Relaxed structures from a DFT study of F on C's site next to a vacancy of C in SiC (P63mc); 4H polytype, on the quasi-cubic site of C and the quasi-cubic site of C

They can include metastable forms, forms that only their symmetry keeps from distorting, and reference structures, such as a clean host or a free molecule. Many lattices were held, and may come from another functional. Learned potentials proposed many of the starting structures, and made any amorphous part.

A supercell with the defect (78 C, 1 F and 80 Si atoms, net moment 1 μB), relaxed in HSE06:
159
Lattice="-6.1558 10.6622 0 7.6948 -2.6655 -10.0772 -12.3116 -5.3311 0" pbc="T T T"
Si 1.532 -2.664 -10.076
Si 3.072 0.01 -10.075
Si -7.687 2.673 -10.067
Si 1.539 2.692 -10.07
Si 4.607 2.677 -10.072
Si 0.003 5.375 -10.064
Si -4.668 -7.856 -10.048
Si -9.249 0.05 -10.047
F -3.167 -4.888 -8.493
C -6.13 -5.446 -8.223
C -7.682 -2.684 -8.185
C -4.636 -2.662 -8.205
C -1.533 -2.652 -8.195
C 1.505 -2.666 -8.187
C 4.526 -2.677 -8.193
C -6.15 -0.014 -8.189
C -3.076 0 -8.189
C 0.002 0.015 -8.188
C 3.064 0.006 -8.188
C -9.243 0.061 -8.158
C -7.626 2.614 -8.187
C -4.595 2.66 -8.189
C -1.526 2.683 -8.188
C 1.544 2.696 -8.18
C -6.125 5.335 -8.189
C -3.074 5.329 -8.191
C 0.012 5.386 -8.174
Si -10.924 3.593 -7.747
Si -6.133 -3.649 -7.57
Si -4.628 -0.884 -7.561
Si -1.529 -0.863 -7.557
Si 1.534 -0.887 -7.559
Si 4.607 -0.908 -7.578
Si -6.116 1.747 -7.55
Si -3.062 1.782 -7.562
Si 0.01 1.795 -7.559
Si 3.076 1.779 -7.561
Si -4.592 4.431 -7.553
Si -1.528 4.466 -7.555
Si -3.12 7.103 -7.557
Si -0.004 -3.559 -7.547
Si -3.09 -3.364 -7.544
Si -7.697 -0.885 -7.549
Si -9.215 1.885 -7.452
Si -7.491 4.295 -7.471
Si 1.542 4.484 -7.544
Si -0.085 7.168 -7.482
C -7.703 -6.243 -5.676
C -9.235 -3.563 -5.665
C -6.145 -3.602 -5.677
C -3.078 -3.595 -5.707
C -7.685 -0.916 -5.656
C -4.618 -0.915 -5.67
C -1.541 -0.9 -5.665
C 1.532 -0.894 -5.664
C -6.14 1.754 -5.655
C -3.078 1.765 -5.669
C -0.001 1.776 -5.665
C -10.767 4.333 -5.74
C -4.613 4.433 -5.658
C -1.547 4.436 -5.662
C -6.161 7.095 -5.656
C -3.099 7.102 -5.656
C -10.774 -0.885 -5.648
C -12.355 1.741 -5.59
C -9.191 1.741 -5.575
C -7.66 4.405 -5.628
Si -6.125 -5.4 -5.093
Si -7.681 -2.697 -5.055
Si -4.628 -2.696 -5.053
Si 3.083 -0.012 -5.05
Si -1.545 2.664 -5.052
Si -9.26 5.254 -5.106
Si -1.535 -2.679 -5.038
Si -9.216 -0.024 -5.02
Si -6.151 -0.021 -5.036
Si -3.085 -0.012 -5.049
Si 0 -0.001 -5.042
Si -10.773 2.623 -5.015
Si -7.669 2.629 -4.992
Si -4.611 2.656 -5.035
Si 1.541 2.667 -5.049
Si -6.139 5.324 -5.014
Si -3.08 5.331 -5.033
Si -0.015 5.316 -5.019
Si -4.625 7.998 -5.028
Si -1.559 7.986 -5.018
C -9.232 -5.335 -3.158
C -10.773 -2.66 -3.152
C -7.685 -2.681 -3.16
C -4.614 -2.68 -3.164
C -3.092 -0.007 -3.169
C -0.005 0.012 -3.154
C -1.552 2.672 -3.172
C -12.304 5.309 -3.176
C -9.234 5.319 -3.186
C -12.318 -0.005 -3.135
C -9.228 -0.012 -3.132
C -6.156 -0.009 -3.147
C -10.772 2.648 -3.125
C -13.865 2.669 -3.131
C -7.68 2.663 -3.117
C -4.619 2.666 -3.147
C -6.151 5.338 -3.132
C -3.086 5.339 -3.143
C -7.699 8 -3.15
C -4.629 8.01 -3.135
Si -7.682 -4.459 -2.535
Si -10.765 -4.442 -2.544
Si -12.334 -1.775 -2.548
Si -9.214 -1.781 -2.544
Si -6.15 -1.787 -2.526
Si -3.083 -1.778 -2.526
Si -13.858 0.893 -2.516
Si -10.773 0.878 -2.514
Si -7.689 0.885 -2.511
Si -4.62 0.889 -2.52
Si -1.562 0.897 -2.55
Si -12.312 3.546 -2.519
Si -15.397 3.56 -2.508
Si -9.233 3.552 -2.52
Si -6.149 3.562 -2.503
Si -3.085 3.562 -2.52
Si -10.77 6.202 -2.54
Si -7.701 6.222 -2.525
Si -4.619 6.238 -2.5
Si -6.162 8.91 -2.496
C -12.339 -1.765 -0.651
C -1.597 0.92 -0.691
C -10.752 -4.404 -0.635
C -9.215 -1.759 -0.632
C -6.156 -1.776 -0.627
C -13.859 0.898 -0.622
C -10.774 0.89 -0.618
C -7.693 0.899 -0.618
C -4.634 0.897 -0.626
C -15.395 3.572 -0.614
C -12.313 3.556 -0.621
C -9.231 3.567 -0.621
C -6.153 3.575 -0.612
C -3.091 3.575 -0.629
C -13.843 6.219 -0.628
C -10.769 6.22 -0.636
C -7.693 6.249 -0.621
C -4.62 6.259 -0.603
C -9.242 8.894 -0.631
C -6.161 8.961 -0.583
Si -10.779 -2.62 -0.236
Si -7.684 -2.675 -0.004
Si -12.325 0.014 -0.019
Si -9.228 0.022 -0.013
Si -3.099 0.006 -0.004
Si -13.857 2.674 -0.001
Si -10.772 2.674 -0.004
Si -7.692 2.681 -0.002
Si -1.571 2.654 -0.005
Si -12.303 5.33 -0.003
Si -9.228 5.347 -0.002
Si -10.77 7.996 -0.005
